Relaxed structures: P63/mmc MnSb(10-10) on R-3 Mo3Te4(11-20)

3 cells of MnSb(10-10) on 1 of Mo3Te4(11-20), with [1-213] along [1-10-1]; the film is strained by +1.9% and −3.9% in the plane and +1.1% along its normal. The learned potential PET-MAD placed the film on the substrate, for up to three pairs of terminations. DFT then relaxed up to 6 Å on each side of the interface, with the rest of the substrate held and the rest of the film rigid, and the same atoms of each slab alone.

The interface (24 Mn, 18 Mo, 24 Sb and 24 Te atoms), relaxed in r2SCAN+rVV10:
90
Lattice="7.114 0 0 -0.62 9.8195 0 0 0 44.8" pbc="T T F"
Te 2.514 4.142 6.9
Te 6.003 4.375 8.131
Mo 3.729 5.942 8.583
Te 1.45 7.411 8.698
Mo 3.66 3.319 9.245
Mo 1.475 4.766 9.424
Te 1.389 2.052 10.04
Te 5.126 7.784 10.036
Mo 5.035 5.119 10.714
Mo 2.807 6.583 10.953
Te 5.14 2.417 11.379
Mo 2.715 3.883 11.61
Te 0.486 5.514 11.94
Te 2.109 9.146 12.001
Te 4.059 5.597 13.267
Te 5.692 9.222 13.337
Mo 4.069 1.028 13.662
Te 1.68 2.466 13.854
Mo 3.361 8.173 14.309
Mo 1.14 9.642 14.551
Te 5.437 2.843 15.199
Te 1.057 6.977 15.199
Mo 5.354 0.178 15.847
Mo 3.133 1.647 16.088
Te 4.814 7.353 16.544
Mo 2.425 8.792 16.736
Te 0.801 0.597 17.061
Te 2.434 4.222 17.131
Te 4.368 0.704 18.406
Te 5.899 4.354 18.593
Mo 3.669 5.962 18.814
Te 1.211 7.398 18.923
Mo 3.598 3.275 19.525
Mo 1.384 4.706 19.582
Te 4.84 7.877 20.435
Te 1.277 2.104 20.464
Mo 4.841 5.144 21.057
Mo 2.566 6.603 21.114
Te 4.91 2.534 21.869
Mo 2.582 3.984 21.925
Te 0.293 5.535 22.113
Te 3.719 6.066 23.482
Sb 2.345 2.802 24.556
Sb 4.503 9.516 24.667
Sb 0.062 6.245 24.977
Mn 4.858 2.117 25.833
Mn 2.457 5.245 25.846
Mn 2.708 0.464 25.871
Mn 0.118 3.759 25.94
Mn 4.644 7.051 25.872
Mn -0.285 8.689 25.934
Sb 0.203 1.299 26.98
Sb 4.814 4.551 27.04
Sb 2.198 7.808 26.997
Sb 3.797 1.281 28.293
Sb 1.285 4.582 28.298
Sb 5.731 7.827 28.306
Mn 6.223 0.476 29.434
Mn 1.368 2.11 29.425
Mn 5.922 5.37 29.447
Mn 1.07 7.028 29.445
Mn 3.323 8.653 29.442
Mn 3.664 3.732 29.451
Sb 6.065 2.926 30.624
Sb 3.487 6.2 30.624
Sb 0.909 9.473 30.624
Sb 2.508 2.926 31.827
Sb -0.07 6.2 31.827
Sb 4.466 9.473 31.827
Mn 2.663 0.472 33.031
Mn 4.931 2.108 33.031
Mn 0.085 3.745 33.031
Mn 2.353 5.381 33.031
Mn 4.621 7.018 33.031
Mn -0.225 8.655 33.031
Sb 0.24 1.29 34.235
Sb 4.776 4.563 34.235
Sb 2.198 7.836 34.235
Sb 3.797 1.29 35.438
Sb 1.219 4.563 35.438
Sb 5.755 7.836 35.438
Mn 6.22 0.472 36.642
Mn 1.374 2.108 36.642
Mn 3.642 3.745 36.642
Mn 5.91 5.381 36.642
Mn 1.064 7.018 36.642
Mn 3.332 8.655 36.642
Sb 6.065 2.926 37.845
Sb 3.487 6.2 37.845
Sb 0.909 9.473 37.845

The strained slab of P63/mmc MnSb(10-10) alone (24 Mn and 24 Sb atoms), relaxed in r2SCAN+rVV10:
48
Lattice="7.114 0 0 -0.62 9.8195 0 0 0 26.88" pbc="T T F"
Sb 2.399 2.921 6.945
Sb -0.179 6.194 6.945
Sb 4.357 9.467 6.945
Mn 2.585 0.502 8.132
Mn 4.79 2.066 8.133
Mn 0.007 3.775 8.132
Mn 2.212 5.34 8.133
Mn 4.543 7.048 8.132
Mn -0.366 8.613 8.133
Sb 0.13 1.284 9.215
Sb 4.666 4.557 9.215
Sb 2.088 7.83 9.215
Sb 3.687 1.284 10.55
Sb 1.109 4.557 10.55
Sb 5.645 7.83 10.55
Mn 6.116 0.47 11.657
Mn 1.258 2.098 11.658
Mn 3.538 3.743 11.657
Mn 5.794 5.371 11.658
Mn 0.96 7.017 11.657
Mn 3.216 8.644 11.658
Sb 5.955 2.921 12.838
Sb 3.377 6.194 12.838
Sb 0.799 9.467 12.838
Sb 2.398 2.921 14.042
Sb -0.18 6.194 14.042
Sb 4.356 9.467 14.042
Mn 2.553 0.466 15.245
Mn 4.821 2.102 15.245
Mn -0.025 3.739 15.245
Mn 2.243 5.375 15.245
Mn 4.511 7.012 15.245
Mn -0.335 8.649 15.245
Sb 0.13 1.284 16.449
Sb 4.666 4.557 16.449
Sb 2.088 7.83 16.449
Sb 3.687 1.284 17.653
Sb 1.109 4.557 17.653
Sb 5.645 7.83 17.653
Mn 6.11 0.466 18.856
Mn 1.264 2.102 18.856
Mn 3.532 3.739 18.856
Mn 5.8 5.375 18.856
Mn 0.954 7.012 18.856
Mn 3.222 8.649 18.856
Sb 5.955 2.921 20.06
Sb 3.377 6.194 20.06
Sb 0.799 9.467 20.06
